Relaxed crystal structures

Zr2TiN4 (Pnma), relaxed in r2SCAN:
{"group": "Pnma", "cell": {"a": 9.588, "b": 3.182, "c": 10.676}, "sites": [["Ti", "4c", 0.073, 0.25, 0.1268], ["Zr", "4c", 0.1107, 0.25, 0.5937], ["Zr", "4c", 0.2236, 0.25, 0.858], ["N", "4c", -0.0014, 0.25, 0.7845], ["N", "4c", 0.2599, 0.25, 0.2083], ["N", "4c", 0.3582, 0.25, 0.4839], ["N", "4c", 0.3981, 0.25, 0.9678]]}

Zr2TiN4 (P21/c), relaxed in r2SCAN:
{"group": "P2_1/c", "cell": {"a": 3.248, "b": 10.714, "c": 9.502, "beta": 91.57}, "sites": [["Ti", "4e", 0.3704, 0.1264, 0.0645], ["Zr", "4e", 0.2533, 0.5921, 0.1115], ["Zr", "4e", 0.1704, 0.852, 0.2285], ["N", "4e", 0.1852, 0.7809, 0.0011], ["N", "4e", 0.3115, 0.209, 0.2552], ["N", "4e", 0.3117, 0.4773, 0.3605], ["N", "4e", 0.2443, 0.97, 0.397]]}

MgZr4N6 (C2/m), relaxed in PBEsol:
{"group": "C2/m", "cell": {"a": 5.451, "b": 9.837, "c": 5.435, "beta": 107.37}, "sites": [["Zr", "4g", 0, 0.1636, 0], ["Zr", "4h", 0, 0.66, 0.5], ["Mg", "2c", 0, 0, 0.5], ["N", "4i", 0.2329, 0, 0.2644], ["N", "8j", 0.2584, 0.3093, 0.255]]}

MgZr4N6 (C2/m), relaxed in r2SCAN:
{"group": "C2/m", "cell": {"a": 5.483, "b": 9.907, "c": 5.466, "beta": 107.32}, "sites": [["Zr", "4g", 0, 0.1635, 0], ["Zr", "4h", 0, 0.66, 0.5], ["Mg", "2c", 0, 0, 0.5], ["N", "4i", 0.231, 0, 0.2662], ["N", "8j", 0.2591, 0.3084, 0.2553]]}

Sc2Zr3N6 (C2/m), relaxed in r2SCAN:
{"group": "C2/m", "cell": {"a": 5.657, "b": 9.536, "c": 5.592, "beta": 111.01}, "sites": [["Zr", "4g", 0, 0.1726, 0], ["Sc", "4h", 0, 0.6601, 0.5], ["Zr", "2c", 0, 0, 0.5], ["N", "4i", 0.2251, 0, 0.2662], ["N", "8j", 0.2724, 0.3202, 0.2557]]}

Zr4N5 (C2/m), relaxed in PBEsol:
{"group": "C2/m", "cell": {"a": 10.693, "b": 3.203, "c": 8.067, "beta": 122.5}, "sites": [["Zr", "4i", 0.231, 0, 0.8165], ["Zr", "4i", 0.4142, 0, 0.6151], ["N", "2c", 0, 0, 0.5], ["N", "4i", 0.1975, 0, 0.311], ["N", "4i", 0.3767, 0, 0.1225]]}

ZnZr4N6 (C2/m), relaxed in PBEsol:
{"group": "C2/m", "cell": {"a": 5.369, "b": 10.156, "c": 5.362, "beta": 104.99}, "sites": [["Zr", "4g", 0, 0.1615, 0], ["Zr", "4h", 0, 0.6597, 0.5], ["Zn", "2c", 0, 0, 0.5], ["N", "4i", 0.2269, 0, 0.271], ["N", "8j", 0.2533, 0.2989, 0.2519]]}

CdZr4N6 (C2/m), relaxed in PBEsol:
{"group": "C2/m", "cell": {"a": 5.424, "b": 10.209, "c": 5.418, "beta": 105.79}, "sites": [["Zr", "4g", 0, 0.1626, 0], ["Zr", "4h", 0, 0.6597, 0.5], ["Cd", "2c", 0, 0, 0.5], ["N", "4i", 0.2479, 0, 0.2505], ["N", "8j", 0.2526, 0.2981, 0.2519]]}

MgCdZr8N12 (P2/m), relaxed in r2SCAN:
{"group": "P2/m", "cell": {"a": 5.476, "b": 10.089, "c": 5.466, "beta": 106.7}, "sites": [["Mg", "1c", 0, 0, 0.5], ["Cd", "1h", 0.5, 0.5, 0.5], ["Zr", "2i", 0, 0.1609, 0], ["Zr", "2j", 0.5, 0.6655, 0], ["Zr", "2k", 0, 0.6621, 0.5], ["Zr", "2l", 0.5, 0.1578, 0.5], ["N", "2m", 0.2311, 0, 0.2674], ["N", "2n", 0.7465, 0.5, 0.2505], ["N", "4o", 0.2549, 0.2994, 0.2504], ["N", "4o", 0.7577, 0.8066, 0.2567]]}

LiZr3TaN6 (C2), relaxed in PBEsol:
{"group": "C2", "cell": {"a": 5.316, "b": 9.918, "c": 5.279, "beta": 105.95}, "sites": [["Ta", "2a", 0, 0.163, 0], ["Zr", "2a", 0, 0.8458, 0], ["Zr", "2b", 0, 0.6594, 0.5], ["Zr", "2b", 0, 0.345, 0.5], ["Li", "2b", 0, 0.0324, 0.5], ["N", "4c", 0.2285, 0.005, 0.2531], ["N", "4c", 0.2459, 0.2986, 0.244], ["N", "4c", 0.2623, 0.6944, 0.2502]]}

LiZr3TaN6 (C2), relaxed in r2SCAN:
{"group": "C2", "cell": {"a": 5.34, "b": 10.008, "c": 5.3, "beta": 105.75}, "sites": [["Ta", "2a", 0, 0.163, 0], ["Zr", "2a", 0, 0.8462, 0], ["Zr", "2b", 0, 0.6581, 0.5], ["Zr", "2b", 0, 0.3443, 0.5], ["Li", "2b", 0, 0.0346, 0.5], ["N", "4c", 0.227, 0.0043, 0.2543], ["N", "4c", 0.2457, 0.2961, 0.2432], ["N", "4c", 0.2633, 0.6949, 0.2506]]}

LiZr3TaN6 (Fdd2), relaxed in r2SCAN:
{"group": "Fdd2", "cell": {"a": 6.341, "b": 8.969, "c": 19.151}, "sites": [["Li", "8a", 0, 0, 0.1667], ["Zr", "8a", 0, 0, 0.3419], ["Zr", "8a", 0, 0, 0.5131], ["Zr", "8a", 0, 0, 0.6851], ["Ta", "8a", 0, 0, 0.854], ["N", "16b", 0.2683, 0.0092, 0.102], ["N", "16b", 0.2718, -0.0158, 0.2733], ["N", "16b", 0.2414, -0.0053, 0.4237]]}

LiZr3TaN6 (Ia-3), relaxed in r2SCAN:
{"group": "Ia-3", "cell": {"a": 10.151}, "sites": [["Li", "8a", 0, 0, 0], ["Ta", "8b", 0.25, 0.25, 0.25], ["Zr", "24d", 0.4554, 0, 0.25], ["N", "48e", 0.3891, 0.158, 0.3807]]}
